Relaxed point defects in ZnIn2GeN4 (I-42m)

Each is one defect in a periodic cell, named by the atoms that it adds and removes. Nearby atoms may have rearranged, and its site needn't be the most stable one. Unless it was free, the lattice is the bulk crystal's, which may come from another functional.

Zn in place of one N atom (Ge8In16N31Zn9, charge -1), loosely relaxed in r2SCAN:
64
Lattice="-9.5482 0 0 0 -9.5482 0 -4.7741 -4.7741 9.3958" pbc="T T T"
Zn -9.549 -0.013 0.016
Ge -7.154 -2.317 0.111
N -1.343 -8.303 0.945
N -8.289 -5.988 0.908
N -3.486 -6.046 0.93
N -6.029 -8.283 0.961
N -1.29 -3.467 1.034
N -3.516 -1.277 1.031
N -6.042 -3.493 1.069
N -8.234 -1.159 1.175
In -9.592 -7.167 2.148
In -4.691 -7.205 2.204
In -2.365 -9.569 2.331
In -7.178 -4.827 2.32
In -2.431 -4.764 2.288
In -9.543 -2.365 2.366
In -4.799 -2.353 2.361
In -7.172 -9.279 2.525
N -5.662 -5.771 3.506
N -3.681 -8.477 3.63
N -10.739 -5.924 3.575
N -8.458 -3.718 3.63
N -3.606 -3.589 3.636
N -10.713 -10.705 3.683
N -5.917 -10.66 3.691
Zn -8.455 -7.712 4.297
Zn -6.263 -7.26 4.553
Ge -9.624 -4.819 4.623
Ge -4.695 -9.655 4.718
Zn -2.432 -7.191 4.687
Ge -4.69 -4.692 4.668
Zn -11.909 -2.418 4.721
Zn -7.215 -2.402 4.685
Ge -9.715 -9.561 4.819
N -8.557 -6.044 5.614
N -3.666 -5.869 5.725
N -10.672 -3.722 5.722
N -5.925 -3.704 5.694
N -3.636 -10.769 5.779
N -8.496 -10.731 5.763
N -10.915 -8.482 5.885
N -5.653 -8.533 5.892
In -7.216 -4.896 6.923
In -9.583 -11.99 7.045
In -4.836 -11.993 7.043
In -7.202 -9.539 6.974
In -9.665 -7.229 7.074
In -4.692 -7.111 7.145
In -11.936 -4.785 7.057
In -12.093 -9.587 7.201
N -13.072 -13.07 8.341
N -8.281 -13.139 8.267
N -10.823 -10.842 8.344
N -6.078 -10.815 8.296
N -8.285 -8.272 8.326
N -6.076 -6.036 8.339
N -10.84 -6.039 8.384
N -13.063 -8.195 8.503
Ge -7.193 -11.968 9.28
Ge -11.943 -11.949 9.362
Zn -9.574 -9.536 9.364
Zn -4.848 -9.515 9.37
Ge -7.187 -7.154 9.377
Zn -9.544 -4.797 9.374

Zn in place of one N atom (Ge8In16N31Zn9, charge +2, atomic moments summing to 0.7 μB), loosely relaxed in r2SCAN:
64
Lattice="-9.5482 0 0 0 -9.5482 0 -4.7741 -4.7741 9.3958" pbc="T T T"
Zn -4.782 -4.774 0.022
Ge -2.39 -2.392 0.033
Zn -4.8 -9.551 0.076
Ge -7.167 -2.341 0.058
N -8.224 -5.918 0.878
N -1.324 -8.311 0.976
N -3.508 -6.059 1.03
N -6.041 -3.47 1.049
N -1.273 -3.524 1.045
N -6.099 -8.254 1.071
N -3.5 -1.276 1.063
N -8.298 -1.228 1.099
In -9.5 -7.118 1.976
In -4.764 -7.176 2.324
In -7.155 -4.766 2.317
In -2.391 -4.801 2.34
In -9.554 -2.418 2.335
In -2.382 -9.55 2.357
In -7.296 -9.413 2.439
In -4.805 -2.343 2.367
N -10.573 -5.976 3.644
N -5.822 -5.826 3.607
N -3.647 -3.646 3.638
N -10.724 -10.757 3.665
N -5.957 -10.595 3.662
N -3.669 -8.442 3.658
N -8.415 -3.667 3.651
Zn -9.208 -7.456 4.448
Ge -4.783 -9.545 4.699
Zn -2.48 -7.166 4.687
Ge -9.551 -4.719 4.677
Ge -4.738 -4.734 4.692
Zn -7.128 -2.419 4.694
Zn -2.446 -2.42 4.724
Ge -9.579 -9.82 4.768
Zn -6.79 -6.957 4.851
N -10.588 -8.438 5.726
N -8.471 -5.97 5.71
N -3.661 -5.882 5.729
N -10.681 -3.686 5.73
N -5.886 -3.681 5.745
N -8.403 -10.791 5.806
N -3.673 -10.646 5.75
N -5.882 -8.431 5.767
In -9.567 -12.015 7.09
In -4.788 -11.93 7.057
In -11.953 -9.54 7.072
In -7.187 -9.55 7.052
In -4.747 -7.141 7.082
In -11.952 -4.778 7.056
In -7.15 -4.785 7.074
In -9.576 -7.163 7.232
N -10.788 -10.811 8.325
N -6.073 -10.827 8.345
N -8.308 -13.117 8.374
N -13.051 -13.042 8.351
N -8.26 -8.296 8.394
N -13.015 -8.215 8.361
N -6.055 -6.069 8.364
N -10.848 -5.998 8.407
Ge -11.913 -11.916 9.347
Zn -4.806 -9.487 9.32
Ge -7.203 -11.943 9.359
Zn -4.775 -4.792 9.376

Zn in place of one Ge atom (Ge7In16N32Zn9, charge -2), loosely relaxed in r2SCAN:
64
Lattice="-9.5482 0 0 0 -9.5482 0 -4.7741 -4.7741 9.3958" pbc="T T T"
Zn -9.553 -9.547 0.018
Zn -4.778 -9.546 0.002
Ge -2.39 -7.162 0.006
Zn -0.005 -4.772 0.001
Ge -7.17 -2.381 0.006
N -6.043 -8.271 1.018
N -8.278 -6.038 1.018
N -3.507 -6.043 1.04
N -6.05 -3.5 1.041
N -1.28 -3.508 1.018
N -3.512 -1.274 1.018
N -1.282 -8.271 1.052
N -8.277 -1.275 1.053
In -4.786 -7.166 2.342
In -7.17 -4.781 2.341
In -2.385 -4.765 2.342
In -4.768 -2.38 2.342
In -2.377 -9.57 2.37
In -7.176 -9.524 2.368
In -9.531 -7.174 2.368
In -9.575 -2.375 2.369
N -10.755 -10.754 3.616
N -5.876 -10.665 3.645
N -3.677 -8.43 3.646
N -8.346 -8.344 3.614
N -10.668 -5.874 3.647
N -5.878 -5.875 3.648
N -8.433 -3.674 3.645
N -3.675 -3.672 3.65
Zn -7.164 -11.936 4.722
Zn -9.554 -9.546 4.697
Ge -4.779 -9.546 4.696
Zn -11.941 -7.157 4.722
Zn -7.164 -7.156 4.675
Ge -9.553 -4.771 4.696
Ge -4.779 -4.772 4.697
Zn -2.395 -2.388 4.676
N -3.681 -10.663 5.749
N -5.878 -8.429 5.746
N -8.435 -5.87 5.747
N -3.678 -5.873 5.745
N -10.67 -3.673 5.748
N -5.88 -3.67 5.744
N -8.351 -10.747 5.78
N -10.755 -8.344 5.781
In -9.531 -11.919 7.025
In -7.178 -9.567 7.024
In -11.927 -9.524 7.025
In -9.575 -7.171 7.025
In -4.787 -11.928 7.052
In -4.771 -7.164 7.051
In -11.935 -4.781 7.052
In -7.17 -4.764 7.052
N -10.828 -10.822 8.342
N -8.276 -8.271 8.341
N -13.055 -13.051 8.354
N -8.277 -13.057 8.374
N -6.043 -10.822 8.375
N -13.062 -8.271 8.376
N -10.828 -6.038 8.376
N -6.049 -6.044 8.353
Ge -11.937 -11.93 9.387
Zn -9.553 -9.545 9.38
Ge -7.169 -7.163 9.386

Zn in place of one Ge atom (Ge7In16N32Zn9, charge -1, atomic moments summing to 0.8 μB), loosely relaxed in r2SCAN:
64
Lattice="-9.5482 0 0 0 -9.5482 0 -4.7741 -4.7741 9.3958" pbc="T T T"
Zn -9.555 -9.545 0.016
Ge -2.389 -7.162 0.005
Zn -0.002 -4.772 0.001
Ge -7.167 -2.384 0.008
Zn -4.779 0 0
N -6.053 -8.277 1.029
N -8.275 -6.037 1.021
N -3.506 -6.044 1.038
N -6.051 -3.501 1.04
N -1.274 -3.497 1.03
N -3.514 -1.276 1.021
N -1.28 -8.271 1.052
N -8.279 -1.273 1.058
In -4.784 -7.162 2.339
In -7.167 -4.779 2.343
In -2.388 -4.767 2.34
In -4.773 -2.384 2.343
In -2.389 -9.56 2.362
In -7.173 -9.533 2.377
In -9.539 -7.162 2.361
In -9.566 -2.377 2.378
N -10.76 -10.74 3.631
N -3.677 -8.429 3.646
N -8.36 -8.34 3.63
N -10.669 -5.873 3.647
N -5.879 -5.877 3.648
N -3.674 -3.672 3.648
N -5.88 -10.666 3.652
N -8.433 -3.671 3.652
Zn -7.156 -11.943 4.727
Zn -9.546 -9.554 4.693
Ge -4.78 -9.543 4.696
Zn -7.156 -7.146 4.677
Zn -2.404 -7.146 4.706
Ge -9.555 -4.771 4.697
Ge -4.777 -4.774 4.694
Zn -2.406 -2.396 4.679
N -3.679 -10.663 5.746
N -5.881 -8.428 5.744
N -8.435 -5.872 5.746
N -3.673 -5.878 5.742
N -10.671 -3.671 5.745
N -5.877 -3.673 5.745
N -8.356 -10.743 5.769
N -10.756 -8.342 5.766
In -9.531 -11.929 7.024
In -7.17 -9.568 7.024
In -11.934 -9.542 7.027
In -9.556 -7.165 7.027
In -4.776 -7.159 7.047
In -11.94 -4.776 7.048
In -4.785 -11.933 7.054
In -7.166 -4.765 7.053
N -10.824 -10.824 8.341
N -8.274 -8.274 8.341
N -13.054 -13.052 8.356
N -8.28 -13.059 8.374
N -6.04 -10.819 8.374
N -13.055 -8.27 8.364
N -10.829 -6.045 8.365
N -6.047 -6.044 8.355
Ge -11.939 -11.931 9.387
Zn -9.551 -9.547 9.382
Ge -7.167 -7.159 9.387

Zn in place of one In atom (Ge8In15N32Zn9, charge -1), loosely relaxed in r2SCAN:
64
Lattice="-9.5482 0 0 0 -9.5482 0 -4.7741 -4.7741 9.3958" pbc="T T T"
Zn -9.557 -9.503 0.031
Zn -4.773 -9.542 0.007
Ge -7.193 -7.155 0.018
Ge -2.357 -7.163 0.019
Zn -9.542 -4.812 0.031
Zn -4.776 -4.775 0.006
Ge -7.168 -2.385 0.004
Ge -2.382 -2.384 0.003
N -6.051 -8.274 1.032
N -3.498 -6.043 1.033
N -6.06 -3.506 1.047
N -1.271 -3.501 1.039
N -8.277 -1.266 1.038
N -3.488 -1.264 1.045
N -1.221 -8.209 1.083
N -8.328 -6.108 1.081
In -2.346 -9.504 2.331
Zn -9.548 -7.156 2.342
In -4.775 -7.159 2.338
In -7.203 -4.814 2.332
In -9.548 -2.384 2.348
In -4.773 -2.385 2.343
In -7.204 -9.502 2.355
In -2.344 -4.814 2.355
N -5.895 -10.648 3.639
N -8.498 -8.375 3.604
N -3.656 -8.431 3.648
N -10.598 -5.942 3.607
N -5.89 -5.888 3.648
N -3.651 -3.671 3.64
N -10.664 -10.658 3.654
N -8.43 -3.661 3.654
Ge -9.546 -9.511 4.666
Ge -4.776 -9.54 4.681
Zn -7.206 -7.162 4.665
Zn -11.895 -7.15 4.663
Ge -9.553 -4.802 4.666
Ge -4.774 -4.775 4.682
Zn -7.165 -2.381 4.683
Zn -2.383 -2.387 4.683
N -3.664 -10.657 5.728
N -8.443 -10.645 5.725
N -10.665 -8.432 5.742
N -5.893 -8.427 5.724
N -8.433 -5.882 5.744
N -3.658 -5.888 5.727
N -10.655 -3.67 5.725
N -5.885 -3.659 5.727
In -9.548 -11.933 7.041
In -4.774 -11.933 7.038
In -11.936 -9.548 7.044
In -7.162 -9.545 7.038
In -9.548 -7.159 7.044
In -4.774 -7.16 7.041
In -11.933 -4.774 7.04
In -7.159 -4.769 7.044
N -13.047 -13.05 8.339
N -6.048 -10.819 8.339
N -8.263 -13.042 8.358
N -10.832 -10.827 8.357
N -13.052 -8.278 8.357
N -8.272 -8.271 8.355
N -10.822 -6.05 8.355
N -6.041 -6.041 8.357

Ge in place of one N atom (Ge9In16N31Zn8, charge +1), loosely relaxed in r2SCAN:
64
Lattice="-9.5482 0 0 0 -9.5482 0 -4.7741 -4.7741 9.3958" pbc="T T T"
Ge -7.145 -2.351 0.084
N -3.496 -6.054 0.912
N -8.292 -5.983 0.936
N -6.038 -8.257 0.987
N -1.333 -8.297 0.973
N -1.295 -3.453 1.017
N -3.519 -1.262 1.039
N -6.038 -3.495 1.078
N -8.266 -1.194 1.122
In -4.68 -7.186 2.217
In -9.68 -7.052 2.156
In -2.479 -4.721 2.245
In -2.374 -9.563 2.342
In -7.171 -4.821 2.336
In -7.064 -9.47 2.37
In -9.552 -2.38 2.356
In -4.79 -2.358 2.36
N -5.673 -5.791 3.532
N -3.69 -8.472 3.641
N -10.834 -5.861 3.565
N -8.471 -3.719 3.633
N -3.611 -3.573 3.642
N -10.658 -10.654 3.678
N -5.915 -10.664 3.715
Ge -8.376 -7.764 4.2
Ge -9.673 -4.809 4.589
Ge -4.677 -9.658 4.737
Zn -6.195 -7.246 4.662
Zn -2.45 -7.166 4.69
Ge -4.69 -4.686 4.671
Zn -11.884 -2.41 4.712
Zn -7.23 -2.412 4.7
Ge -9.715 -9.583 4.897
N -8.605 -6.118 5.521
N -3.673 -5.858 5.741
N -10.657 -3.714 5.734
N -5.938 -3.704 5.688
N -3.618 -10.79 5.768
N -8.481 -10.711 5.792
N -5.607 -8.561 5.943
N -10.895 -8.47 5.869
In -7.226 -4.911 6.887
In -4.834 -12.002 7.037
In -7.177 -9.538 7.018
In -9.58 -11.987 7.065
In -9.675 -7.224 7.092
In -11.939 -4.767 7.063
In -12.086 -9.599 7.18
In -4.675 -7.093 7.176
N -8.273 -13.151 8.26
N -6.062 -10.834 8.312
N -8.291 -8.264 8.326
N -6.096 -6.025 8.322
N -13.076 -13.067 8.353
N -10.831 -10.845 8.351
N -10.84 -6.027 8.389
N -13.051 -8.223 8.485
Ge -7.185 -11.979 9.285
Zn -4.799 -14.318 9.394
Ge -11.967 -11.933 9.369
Zn -9.582 -9.539 9.36
Zn -4.842 -9.516 9.376
Ge -7.196 -7.137 9.373
Zn -9.536 -4.789 9.372

Ge in place of one N atom (Ge9In16N31Zn8, charge +3), loosely relaxed in r2SCAN:
64
Lattice="-9.5482 0 0 0 -9.5482 0 -4.7741 -4.7741 9.3958" pbc="T T T"
Zn -4.794 -4.793 0.047
Ge -7.166 -2.385 0.031
Ge -2.39 -2.403 0.028
Zn -4.826 -9.557 0.104
N -8.206 -5.919 0.93
N -1.325 -8.333 1.005
N -1.275 -3.571 1.008
N -8.308 -1.293 1.03
N -6.18 -8.305 1.139
N -3.525 -6.095 1.054
N -6.04 -3.487 1.052
N -3.491 -1.283 1.058
In -9.641 -6.972 1.905
In -4.806 -7.213 2.333
In -2.459 -4.762 2.317
In -9.575 -2.44 2.279
In -2.376 -9.585 2.39
In -7.144 -4.745 2.357
In -4.786 -2.36 2.357
In -7.341 -9.583 2.496
N -5.823 -5.829 3.627
N -10.726 -10.816 3.653
N -5.889 -10.656 3.678
N -3.664 -8.446 3.664
N -10.629 -5.882 3.723
N -3.653 -3.65 3.659
N -8.419 -3.624 3.654
Ge -9.274 -7.214 4.43
Ge -9.326 -9.911 4.496
Zn -2.456 -11.941 4.717
Ge -4.78 -9.554 4.699
Zn -2.579 -7.114 4.66
Ge -4.741 -4.735 4.713
Ge -9.598 -4.552 4.715
Zn -7.086 -2.424 4.73
Zn -6.784 -6.971 4.84
N -10.324 -8.401 5.518
N -8.567 -5.889 5.735
N -8.373 -10.818 5.81
N -3.648 -10.619 5.758
N -5.904 -8.443 5.757
N -3.674 -5.876 5.764
N -5.877 -3.687 5.773
N -10.73 -3.609 5.791
In -11.854 -9.536 6.984
In -9.559 -11.969 7.113
In -4.764 -11.917 7.06
In -7.183 -9.579 7.061
In -4.756 -7.165 7.084
In -11.962 -4.774 7.085
In -7.142 -4.763 7.104
In -9.555 -7.164 7.286
N -12.964 -8.263 8.288
N -8.333 -13.126 8.398
N -13.065 -13.038 8.375
N -6.064 -10.852 8.373
N -10.801 -10.803 8.352
N -8.258 -8.329 8.406
N -6.062 -6.084 8.358
N -10.853 -6.01 8.412
Zn -4.761 -9.488 9.28
Ge -7.223 -11.964 9.366
Ge -11.923 -11.934 9.375
Zn -4.766 -4.813 9.377

Ge in place of one N atom (Ge9In16N31Zn8, charge +5), loosely relaxed in r2SCAN:
64
Lattice="-9.5482 0 0 0 -9.5482 0 -4.7741 -4.7741 9.3958" pbc="T T T"
Zn -4.76 -9.553 0.045
Zn -4.782 -4.787 0.037
Ge -7.173 -2.376 0.044
Ge -2.372 -2.396 0.049
N -8.184 -5.93 0.932
N -1.339 -8.343 0.967
N -6.053 -8.229 1.04
N -3.498 -6.078 1.029
N -6.04 -3.477 1.048
N -1.256 -3.533 1.065
N -3.499 -1.281 1.056
N -8.313 -1.248 1.065
In -9.637 -7.002 1.841
In -7.047 -9.612 2.236
In -2.422 -9.539 2.347
In -4.767 -7.153 2.333
In -2.43 -4.78 2.314
In -7.14 -4.74 2.349
In -9.542 -2.412 2.331
In -4.76 -2.393 2.358
N -10.718 -10.72 3.626
N -5.831 -5.823 3.621
N -5.917 -10.646 3.675
N -3.688 -8.446 3.653
N -10.527 -6.016 3.705
N -3.626 -3.668 3.656
N -8.414 -3.638 3.663
Ge -9.312 -7.356 4.473
Ge -4.779 -9.553 4.704
Zn -2.619 -7.146 4.688
Ge -4.749 -4.73 4.707
Ge -9.559 -4.63 4.696
Zn -7.119 -2.413 4.695
Zn -2.465 -2.421 4.727
Zn -6.739 -6.999 4.833
Ge -9.735 -9.911 4.881
N -3.649 -10.64 5.745
N -10.515 -8.354 5.669
N -8.551 -6.015 5.675
N -5.901 -3.672 5.742
N -10.694 -3.643 5.745
N -8.398 -10.722 5.764
N -5.883 -8.453 5.77
N -3.677 -5.865 5.755
In -9.558 -12.001 7.103
In -4.782 -11.934 7.052
In -11.993 -9.552 7.109
In -7.161 -9.546 7.084
In -4.759 -7.144 7.086
In -11.96 -4.766 7.068
In -7.115 -4.794 7.072
In -9.552 -7.145 7.356
N -8.298 -13.124 8.336
N -10.781 -10.794 8.323
N -13.055 -13.031 8.367
N -6.053 -10.838 8.365
N -8.241 -8.321 8.429
N -13.029 -8.229 8.356
N -6.056 -6.078 8.369
N -10.872 -5.984 8.429
Ge -7.216 -11.955 9.337
Ge -11.905 -11.915 9.339
Zn -4.792 -9.473 9.327
Zn -4.772 -4.801 9.363

Ge in place of one N atom (Ge9In16N31Zn8, charge -1), loosely relaxed in r2SCAN:
64
Lattice="-9.5482 0 0 0 -9.5482 0 -4.7741 -4.7741 9.3958" pbc="T T T"
Zn -9.548 -9.546 0.016
N -5.974 -8.273 0.933
N -8.28 -5.975 0.939
N -1.339 -8.275 0.971
N -3.527 -6.033 1.048
N -6.036 -3.521 1.046
N -1.287 -3.49 1.029
N -8.28 -1.343 0.963
N -3.494 -1.285 1.025
In -7.035 -9.671 2.174
In -9.658 -7.047 2.191
In -2.381 -9.547 2.341
In -4.807 -7.178 2.348
In -7.181 -4.797 2.344
In -2.412 -4.749 2.338
In -9.552 -2.371 2.345
In -4.74 -2.418 2.336
N -3.667 -8.44 3.645
N -5.807 -5.801 3.641
N -8.444 -3.663 3.645
N -10.763 -10.757 3.671
N -5.828 -10.726 3.657
Ge -8.258 -8.283 3.739
N -10.715 -5.837 3.661
N -3.634 -3.641 3.664
Ge -4.765 -9.563 4.696
Zn -2.391 -7.164 4.693
Ge -9.569 -4.755 4.699
Ge -4.729 -4.724 4.706
Zn -7.168 -2.385 4.69
Zn -2.428 -2.423 4.731
Ge -9.688 -9.671 4.781
Zn -6.93 -6.893 4.897
N -3.659 -5.874 5.747
N -5.878 -3.651 5.745
N -8.484 -10.762 5.798
N -3.68 -10.69 5.753
N -10.775 -8.476 5.801
N -5.798 -8.443 5.809
N -8.448 -5.778 5.819
N -10.699 -3.673 5.752
In -7.191 -9.549 6.984
In -9.548 -7.187 6.982
In -9.59 -11.994 7.087
In -4.796 -11.926 7.074
In -11.999 -9.59 7.089
In -4.728 -7.144 7.085
In -11.932 -4.794 7.074
In -7.138 -4.721 7.092
N -6.093 -10.807 8.342
N -8.279 -8.278 8.324
N -10.808 -6.092 8.34
N -13.056 -13.053 8.36
N -8.292 -13.057 8.367
N -10.824 -10.821 8.356
N -13.059 -8.295 8.366
N -6.045 -6.048 8.354
Ge -11.935 -11.93 9.387
Ge -7.221 -11.913 9.375
Zn -9.551 -9.548 9.378
Zn -4.823 -9.516 9.357
Ge -11.916 -7.217 9.37
Ge -7.17 -7.167 9.37
Zn -9.517 -4.818 9.354

Ge in place of one N atom (Ge9In16N31Zn8, charge +2, atomic moments summing to 0.7 μB), loosely relaxed in r2SCAN:
64
Lattice="-9.5482 0 0 0 -9.5482 0 -4.7741 -4.7741 9.3958" pbc="T T T"
Ge -7.158 -2.363 0.067
N -3.485 -6.056 0.92
N -8.271 -5.978 0.926
N -6.045 -8.259 0.99
N -1.321 -8.305 0.982
N -1.294 -3.464 1.033
N -3.515 -1.259 1.047
N -6.045 -3.494 1.063
N -8.293 -1.218 1.098
In -9.662 -7.023 2.093
In -4.679 -7.189 2.204
In -7.079 -9.513 2.31
In -7.172 -4.8 2.327
In -2.461 -4.745 2.264
In -4.79 -2.367 2.348
In -2.379 -9.558 2.352
In -9.561 -2.381 2.365
N -5.667 -5.765 3.501
N -3.703 -8.466 3.645
N -10.778 -5.917 3.585
N -8.47 -3.719 3.639
N -3.596 -3.575 3.639
N -5.942 -10.659 3.694
N -10.645 -10.632 3.683
Ge -8.391 -7.692 4.262
Ge -9.65 -4.806 4.607
Ge -4.706 -9.655 4.716
Zn -6.137 -7.168 4.665
Zn -2.456 -7.187 4.706
Ge -4.686 -4.674 4.67
Zn -11.887 -2.393 4.711
Zn -7.23 -2.413 4.701
Ge -9.706 -9.59 4.922
N -8.59 -6.114 5.559
N -3.686 -5.872 5.731
N -10.663 -3.72 5.727
N -5.936 -3.7 5.687
N -3.641 -10.768 5.758
N -8.473 -10.714 5.796
N -10.878 -8.465 5.878
N -5.692 -8.547 5.889
In -7.21 -4.9 6.913
In -4.832 -11.996 7.037
In -9.578 -12 7.063
In -7.193 -9.551 7.052
In -9.678 -7.224 7.128
In -11.949 -4.778 7.056
In -12.073 -9.61 7.169
In -4.695 -7.11 7.169
N -13.077 -13.069 8.348
N -8.27 -13.15 8.272
N -10.821 -10.852 8.345
N -6.053 -10.833 8.321
N -8.294 -8.269 8.347
N -6.095 -6.04 8.329
N -10.853 -6.022 8.395
N -13.058 -8.24 8.458
Ge -7.178 -11.979 9.291
Ge -11.958 -11.939 9.354
Zn -9.581 -9.546 9.368
Zn -4.842 -9.504 9.373
Ge -7.196 -7.144 9.389
Zn -9.535 -4.796 9.377
Zn -4.804 -4.781 9.378

Ge in place of one N atom (Ge9In16N31Zn8, charge +4, atomic moments summing to 0.7 μB), loosely relaxed in r2SCAN:
64
Lattice="-9.5482 0 0 0 -9.5482 0 -4.7741 -4.7741 9.3958" pbc="T T T"
Zn -4.791 -4.789 0.044
Ge -7.167 -2.377 0.039
Ge -2.382 -2.4 0.038
Zn -4.801 -9.559 0.08
N -8.195 -5.925 0.935
N -1.335 -8.34 0.989
N -3.514 -6.089 1.041
N -1.265 -3.557 1.031
N -8.312 -1.268 1.048
N -6.128 -8.274 1.096
N -6.04 -3.48 1.052
N -3.495 -1.283 1.058
In -9.641 -6.988 1.874
In -4.788 -7.189 2.329
In -2.448 -4.77 2.312
In -9.561 -2.43 2.299
In -7.222 -9.579 2.389
In -2.398 -9.566 2.371
In -7.141 -4.742 2.354
In -4.78 -2.369 2.359
N -10.728 -10.783 3.641
N -5.824 -5.826 3.622
N -5.908 -10.647 3.681
N -3.675 -8.446 3.659
N -10.586 -5.945 3.716
N -3.642 -3.656 3.655
N -8.418 -3.63 3.656
Ge -9.292 -7.276 4.449
Ge -9.485 -9.899 4.653
Ge -4.78 -9.551 4.703
Zn -2.603 -7.119 4.663
Ge -4.744 -4.732 4.709
Ge -9.58 -4.585 4.706
Zn -7.102 -2.424 4.719
Zn -2.461 -2.405 4.725
Zn -6.758 -6.988 4.831
N -10.393 -8.393 5.583
N -8.562 -5.946 5.706
N -8.374 -10.788 5.801
N -3.649 -10.628 5.751
N -5.895 -8.446 5.766
N -3.675 -5.87 5.76
N -5.887 -3.682 5.759
N -10.714 -3.623 5.769
In -11.91 -9.538 7.032
In -9.563 -11.982 7.11
In -4.772 -11.925 7.056
In -7.168 -9.565 7.078
In -4.755 -7.155 7.087
In -11.961 -4.769 7.078
In -7.131 -4.779 7.089
In -9.553 -7.159 7.32
N -10.794 -10.797 8.34
N -12.989 -8.247 8.318
N -8.321 -13.128 8.369
N -13.061 -13.034 8.372
N -6.056 -10.848 8.373
N -8.25 -8.327 8.419
N -6.059 -6.081 8.364
N -10.861 -5.999 8.418
Zn -4.77 -9.483 9.302
Ge -7.222 -11.962 9.352
Ge -11.915 -11.923 9.358
Zn -4.771 -4.805 9.369

Ge in place of one Zn atom (Ge9In16N32Zn7, charge +2), relaxed in r2SCAN:
64
Lattice="-9.5482 0 0 0 -9.5482 0 -4.7741 -4.7741 9.3958" pbc="T T T"
Zn -4.774 -9.548 0.002
Ge -7.176 -7.175 0.04
Zn -9.548 -4.774 0.002
Zn -4.774 -4.774 0.001
Ge -2.373 -2.372 0.039
N -1.174 -8.373 0.988
N -6.06 -8.295 1.043
N -8.296 -6.061 1.041
N -3.46 -6.087 1.032
N -6.087 -3.461 1.032
N -1.252 -3.487 1.042
N -3.487 -1.252 1.041
N -8.374 -1.174 0.986
In -4.772 -7.168 2.341
In -7.165 -4.775 2.34
In -2.38 -4.776 2.341
In -4.773 -2.383 2.34
In -2.394 -9.568 2.391
In -7.152 -9.531 2.391
In -9.528 -7.154 2.391
In -9.566 -2.396 2.391
N -5.888 -5.893 3.636
N -3.654 -3.659 3.635
N -10.654 -10.659 3.679
N -5.887 -10.668 3.656
N -8.437 -8.441 3.679
N -3.655 -8.431 3.656
N -10.664 -5.892 3.655
N -8.428 -3.66 3.656
Zn -7.164 -11.931 4.706
Ge -9.548 -9.547 4.727
Ge -4.775 -9.548 4.696
Zn -11.931 -7.164 4.703
Zn -7.157 -7.156 4.695
Ge -9.549 -4.773 4.696
Ge -4.774 -4.773 4.665
Zn -2.391 -2.39 4.695
N -3.657 -10.663 5.739
N -5.891 -8.431 5.738
N -8.432 -5.89 5.739
N -3.666 -5.881 5.715
N -10.664 -3.656 5.738
N -5.881 -3.666 5.715
N -8.432 -10.663 5.76
N -10.664 -8.432 5.758
In -4.793 -11.927 7.004
In -4.754 -7.168 7.003
In -11.928 -4.794 7.004
In -7.168 -4.754 7.003
In -9.55 -11.94 7.053
In -11.939 -9.55 7.053
In -7.156 -9.546 7.053
In -9.546 -7.156 7.053
N -13.148 -13.149 8.407
N -8.262 -13.07 8.352
N -10.86 -10.862 8.362
N -6.026 -10.834 8.352
N -13.068 -8.263 8.352
N -8.234 -8.236 8.362
N -10.833 -6.028 8.353
N -5.947 -5.949 8.407
Ge -7.148 -11.949 9.352
Ge -11.95 -7.147 9.353
Ge -4.774 -4.773 9.394

Ge in place of one In atom (Ge9In15N32Zn8, charge +1), relaxed in r2SCAN:
64
Lattice="-9.5482 0 0 0 -9.5482 0 -4.7741 -4.7741 9.3958" pbc="T T T"
Zn -9.53 -9.54 0.019
Zn -4.77 -9.542 0.001
Ge -7.195 -7.203 0.017
Ge -2.355 -7.114 0.015
Zn -4.78 -4.774 0
Zn -0.021 -4.775 0.019
Ge -7.171 -2.39 0.004
Ge -2.38 -2.377 0.004
N -6.049 -8.279 1.038
N -3.5 -6.038 1.035
N -6.064 -3.518 1.043
N -1.274 -3.492 1.049
N -8.276 -1.275 1.048
N -3.485 -1.25 1.043
N -1.164 -8.14 1.176
N -8.386 -6.178 1.178
In -7.177 -9.531 2.338
In -2.371 -9.529 2.35
Ge -9.549 -7.159 2.342
In -4.773 -7.159 2.334
In -7.177 -4.789 2.349
In -2.371 -4.786 2.336
In -4.774 -2.385 2.341
In -9.548 -2.385 2.353
N -8.569 -8.323 3.504
N -10.528 -5.998 3.507
N -5.904 -10.647 3.643
N -3.662 -8.431 3.64
N -5.882 -5.887 3.639
N -3.639 -3.673 3.642
N -10.668 -10.659 3.652
N -8.427 -3.661 3.651
Zn -7.164 -11.927 4.689
Ge -9.593 -9.51 4.67
Ge -4.781 -9.537 4.682
Zn -2.384 -7.178 4.676
Zn -7.165 -7.135 4.674
Ge -9.506 -4.804 4.669
Ge -4.768 -4.778 4.681
Zn -2.384 -2.389 4.688
N -3.666 -10.654 5.721
N -8.453 -10.615 5.704
N -10.674 -8.414 5.74
N -5.909 -8.418 5.71
N -8.423 -5.903 5.738
N -3.641 -5.897 5.712
N -10.643 -3.7 5.703
N -5.884 -3.663 5.719
In -9.549 -11.931 7.041
In -4.774 -11.934 7.023
In -11.946 -9.549 7.043
In -7.164 -9.535 7.04
In -4.774 -7.158 7.042
In -11.931 -4.783 7.039
In -7.15 -4.767 7.043
In -9.548 -7.158 7.061
N -13.065 -13.06 8.344
N -6.028 -10.807 8.343
N -8.232 -13.029 8.379
N -10.865 -10.839 8.379
N -13.062 -8.294 8.371
N -8.269 -8.269 8.363
N -10.826 -6.051 8.363
N -6.033 -6.025 8.371
